Relaxed surfaces of Zr3Sc (Pm-3m)

Miller indices refer to the conventional cell with roughly a = 4.6 Å. A slab's termination, or an adsorbate's site, needn't be the most stable one. Unless it was free, the lattice is the bulk crystal's, which may come from another functional.

A (111) slab (4 Sc and 12 Zr atoms), relaxed in r2SCAN:
16
Lattice="6.423 0 0 3.2115 5.5624 0 0 0 22.8665" pbc="T T F"
Sc 6.423 3.708 7.348
Zr 1.698 0.98 7.687
Zr 4.725 0.98 7.687
Zr 3.211 3.602 7.687
Zr 6.423 1.88 9.986
Zr 4.839 4.623 9.986
Zr 8.007 4.623 9.986
Sc 3.211 1.854 10.249
Sc 0 0 12.617
Zr 4.839 2.794 12.88
Zr 8.007 2.794 12.88
Zr 6.423 5.537 12.88
Zr 1.514 0.874 15.18
Zr 4.909 0.874 15.18
Zr 3.211 3.814 15.18
Sc 6.423 3.708 15.518

A (111) slab with H added as an adsorbate (1 H, 4 Sc and 12 Zr atoms), relaxed in r2SCAN with the first 8 atoms held:
17
Lattice="6.423 0 0 3.2115 5.5624 0 0 0 22.8665" pbc="T T F"
Sc 6.423 3.708 6.098
Zr 1.698 0.98 6.437
Zr 4.725 0.98 6.437
Zr 3.211 3.602 6.437
Zr 6.423 1.88 8.736
Zr 4.839 4.623 8.736
Zr 8.007 4.623 8.736
Sc 3.211 1.854 8.999
Sc 9.632 5.561 11.426
Zr 3.21 0.01 11.622
Zr 1.614 2.775 11.622
Zr 4.803 2.773 11.626
Zr 1.532 0.884 14.002
Zr 4.889 0.882 14.005
Zr 3.208 3.793 14.005
Sc 6.423 3.709 14.153
H 0.001 0.001 15.15

A (111) slab with H added as an adsorbate (1 H, 4 Sc and 12 Zr atoms), relaxed in r2SCAN with the first 8 atoms held:
17
Lattice="6.423 0 0 3.2115 5.5624 0 0 0 22.8665" pbc="T T F"
Sc 6.423 3.708 6.098
Zr 1.698 0.98 6.437
Zr 4.725 0.98 6.437
Zr 3.211 3.602 6.437
Zr 6.423 1.88 8.736
Zr 4.839 4.623 8.736
Zr 8.007 4.623 8.736
Sc 3.211 1.854 8.999
Sc 0.002 0.001 11.426
Zr 4.835 2.792 11.629
Zr 8.017 2.79 11.633
Zr 6.425 5.548 11.633
Zr 1.577 0.911 13.997
Zr 4.847 0.914 13.993
Zr 3.215 3.741 13.993
Sc 6.423 3.708 14.18
H 3.215 1.856 15.116

A (111) slab with H added as an adsorbate (1 H, 4 Sc and 12 Zr atoms), relaxed in r2SCAN with the first 8 atoms held:
17
Lattice="6.423 0 0 3.2115 5.5624 0 0 0 22.8665" pbc="T T F"
Sc 6.423 3.708 6.098
Zr 1.698 0.98 6.437
Zr 4.725 0.98 6.437
Zr 3.211 3.602 6.437
Zr 6.423 1.88 8.736
Zr 4.839 4.623 8.736
Zr 8.007 4.623 8.736
Sc 3.211 1.854 8.999
Sc 0.038 0.022 11.388
Zr 4.895 2.826 11.559
Zr 8.06 2.838 11.67
Zr 6.488 5.561 11.67
Zr 1.557 0.899 13.945
Zr 4.974 1.013 13.985
Zr 3.364 3.801 13.985
Sc 6.43 3.713 14.282
H 4.759 2.747 15.161
